Relaxed surfaces of MnTaN (P4/nmm)

Miller indices refer to the conventional cell with roughly a = 3.0 Å, c = 7.4 Å. A slab's termination, or an adsorbate's site, needn't be the most stable one. Unless it was free, the lattice is the bulk crystal's, which may come from another functional.

A (001) slab (4 Mn, 4 N and 4 Ta atoms, net moment 1.1 μB), relaxed in r2SCAN:
12
Lattice="3.0391 0 0 0 3.0391 0 0 0 28.0352" pbc="T T F"
N 2.279 2.279 7.474
Ta 0.76 0.76 7.834
Mn 2.279 2.279 9.622
Mn 0.76 0.76 10.954
Ta 2.279 2.279 12.719
N 0.76 0.76 13.052
N 2.279 2.279 14.984
Ta 0.76 0.76 15.316
Mn 2.279 2.279 17.081
Mn 0.76 0.76 18.414
Ta 2.279 2.279 20.202
N 0.76 0.76 20.561
